Relaxed structures: Cs5Sr2BiSb2

Films of Cs5Sr2BiSb2 with (100) faces were cut to different thicknesses. Each has the bulk's composition, and bare surfaces. The in-plane lattice was held at the bulk's, and all atoms relaxed.

The (100) surface of Cs5Sr2BiSb2 (I4mm), 6.0 Å film, relaxed in PBE (Quantum ESPRESSO) (doubtful: the cells may differ in a second way, such as a distortion that only some of them made, so their differences needn't come from the stated change):
20
Lattice="28.0856 0 0 0 6.0122 0 0 0 16.0123" pbc="T T F"
Cs 28.071 3.006 3.323
Cs 3.692 0 4.401
Cs 24.362 0 4.466
Sb 28.069 0 5.629
Bi 5.763 3.006 6.104
Sb 22.33 3.006 6.223
Sr 7.143 0 6.73
Sr 21.02 0 6.785
Cs 2.068 3.006 7.406
Cs 25.995 3.006 7.419
Cs 11.952 0 8.593
Cs 16.111 0 8.606
Sr 6.977 3.006 9.227
Sr 21.186 3.006 9.282
Sb 8.287 0 9.789
Bi 19.806 0 9.908
Sb 14.026 3.006 10.383
Cs 10.32 3.006 11.547
Cs 17.734 3.006 11.611
Cs 14.029 0 12.69

The (100) surface of Cs5Sr2BiSb2 (I4mm), 9.0 Å film, relaxed in PBE (Quantum ESPRESSO) (doubtful: the cells may differ in a second way, such as a distortion that only some of them made, so their differences needn't come from the stated change):
30
Lattice="28.0856 0 0 0 6.0122 0 0 0 19.0247" pbc="T T F"
Cs 3.255 0 5.453
Cs 11.851 0 5.632
Cs 16.214 0 5.669
Cs 24.881 0 5.711
Bi 5.572 3.006 6.465
Sb 22.51 3.006 6.557
Sb 14.011 3.006 6.669
Sr 7.091 0 6.821
Sr 21.057 0 6.824
Cs 0.032 3.006 7.108
Sb 8.877 0 9.512
Cs 14.004 0 9.512
Bi 19.128 0 9.512
Sb 28.027 0 9.512
Cs 3.181 3.006 9.512
Sr 7.311 3.006 9.512
Cs 11.376 3.006 9.512
Cs 16.644 3.006 9.512
Sr 20.82 3.006 9.512
Cs 24.923 3.006 9.512
Cs 0.032 3.006 11.917
Sr 7.091 0 12.204
Sr 21.057 0 12.201
Sb 14.011 3.006 12.355
Sb 22.51 3.006 12.468
Bi 5.572 3.006 12.559
Cs 24.881 0 13.314
Cs 11.851 0 13.393
Cs 16.214 0 13.355
Cs 3.255 0 13.572

The (100) surface of Cs5Sr2BiSb2 (I4mm), 12.0 Å film, relaxed in PBE (Quantum ESPRESSO):
40
Lattice="28.0856 0 0 0 6.0122 0 0 0 22.037" pbc="T T F"
Cs 3.267 0 5.593
Cs 24.871 0 5.602
Cs 0.017 3.006 5.829
Cs 11.786 0 6.079
Cs 16.269 0 6.096
Bi 5.654 3.006 6.512
Sb 22.491 3.006 6.5
Sr 21.088 0 6.812
Sr 7.102 0 6.945
Sb 14.004 3.006 7.278
Sb 0.006 0 8.127
Cs 2.644 3.006 9.043
Cs 25.424 3.006 9.02
Sr 21.024 3.006 9.51
Bi 19.218 0 9.552
Sr 7.086 3.006 9.645
Sb 8.797 0 9.708
Cs 14.008 0 9.696
Cs 11.195 3.006 9.86
Cs 16.816 3.006 9.864
Cs 2.774 0 12.173
Cs 25.238 0 12.177
Sb 22.84 3.006 12.329
Cs 28.051 3.006 12.341
Sr 21.129 0 12.392
Sr 6.981 0 12.527
Bi 5.175 3.006 12.485
Cs 11.381 0 13.017
Cs 16.687 0 12.994
Sb 14.049 3.006 13.91
Sb 28.047 0 14.759
Sr 21.145 3.006 15.092
Sr 7.045 3.006 15.224
Sb 8.449 0 15.537
Bi 19.697 0 15.525
Cs 2.226 3.006 15.941
Cs 25.829 3.006 15.958
Cs 14.06 0 16.208
Cs 10.828 3.006 16.435
Cs 17.31 3.006 16.444
